Relaxed surfaces of WB (Cmcm)

Miller indices refer to the conventional cell with roughly a = 3.2 Å, b = 8.5 Å, c = 3.1 Å. A slab's termination, or an adsorbate's site, needn't be the most stable one. Unless it was free, the lattice is the bulk crystal's, which may come from another functional.

A (010) slab (4 B and 4 W atoms), relaxed in RPBE:
8
Lattice="3.118 0 0 0 3.192 0 0 0 22.2324" pbc="T T F"
B 0.779 0 7.608
W 2.338 1.596 8.048
W 0.779 0 9.91
B 2.338 1.596 10.564
B 0.779 1.596 11.669
W 2.338 0 12.323
W 0.779 1.596 14.185
B 2.338 0 14.625

A (010) slab with N added as an adsorbate (16 B, 1 N and 16 W atoms), relaxed in RPBE with the first 16 atoms held:
33
Lattice="0 6.3841 0 -6.2359 -3.192 0 0 0 22.2324" pbc="T T F"
B -5.456 0 6.358
B -2.338 0 6.358
B -5.456 3.192 6.358
B -2.338 3.192 6.358
W -3.897 -1.596 6.798
W -3.897 1.596 6.798
W -0.779 1.596 6.798
W -0.779 4.788 6.798
W -5.456 0 8.66
W -2.338 0 8.66
W -5.456 3.192 8.66
W -2.338 3.192 8.66
B -3.897 -1.596 9.314
B -3.897 1.596 9.314
B -0.779 1.596 9.314
B -0.779 4.788 9.314
B -5.456 -1.596 10.422
B -5.456 1.596 10.422
B -2.338 1.603 10.405
B -2.338 4.781 10.405
W -3.879 0 11.094
W -0.798 0 11.094
W -3.913 3.192 11.065
W -0.764 3.192 11.065
W -5.456 -1.596 12.94
W -5.456 1.596 12.94
W -2.338 1.715 12.877
W -2.338 4.669 12.877
B -3.924 3.192 13.389
B -0.753 3.192 13.389
B -3.767 0 13.548
B -0.91 0 13.548
N -2.339 0 14.18

A (010) slab with O added as an adsorbate (16 B, 1 O and 16 W atoms), relaxed in RPBE with the first 16 atoms held:
33
Lattice="0 6.3841 0 -6.2359 -3.192 0 0 0 22.2324" pbc="T T F"
B -5.456 0 6.358
B -2.338 0 6.358
B -5.456 3.192 6.358
B -2.338 3.192 6.358
W -3.897 -1.596 6.798
W -3.897 1.596 6.798
W -0.779 1.596 6.798
W -0.779 4.788 6.798
W -5.456 0 8.66
W -2.338 0 8.66
W -5.456 3.192 8.66
W -2.338 3.192 8.66
B -3.897 -1.596 9.314
B -3.897 1.596 9.314
B -0.779 1.596 9.314
B -0.779 4.788 9.314
B -5.45 -1.596 10.417
B -5.461 1.593 10.413
B -2.345 1.597 10.417
B -2.333 4.785 10.413
W -0.779 0.002 11.048
W -3.903 0.009 11.072
W -3.892 3.201 11.072
W -0.779 3.171 11.127
W -5.459 -1.605 12.933
W -5.432 1.647 12.898
W -2.336 1.587 12.933
W -2.362 4.839 12.898
B -0.779 -0.013 13.3
B -3.905 0.041 13.383
B -3.89 3.233 13.383
B -0.779 3.298 13.623
O -0.779 2.308 14.558

A (010) slab with O added as an adsorbate (16 B, 1 O and 16 W atoms), relaxed in RPBE with the first 16 atoms held:
33
Lattice="0 6.3841 0 -6.2359 -3.192 0 0 0 22.2324" pbc="T T F"
B -5.456 0 6.358
B -2.338 0 6.358
B -5.456 3.192 6.358
B -2.338 3.192 6.358
W -3.897 -1.596 6.798
W -3.897 1.596 6.798
W -0.779 1.596 6.798
W -0.779 4.788 6.798
W -5.456 0 8.66
W -2.338 0 8.66
W -5.456 3.192 8.66
W -2.338 3.192 8.66
B -3.897 -1.596 9.314
B -3.897 1.596 9.314
B -0.779 1.596 9.314
B -0.779 4.788 9.314
B -5.456 -1.596 10.374
B -5.456 1.596 10.43
B -2.356 1.596 10.434
B -2.321 4.788 10.434
W -3.904 -0.004 11.071
W -0.773 0.004 11.071
W -3.904 3.196 11.071
W -0.773 3.188 11.071
W -5.456 1.596 12.946
W -2.314 1.596 12.937
W -2.363 4.788 12.937
B -3.886 0.02 13.38
B -0.791 -0.02 13.38
B -3.886 3.172 13.38
B -0.791 3.212 13.38
W -5.456 -1.596 13.801
O -5.456 -1.596 15.505
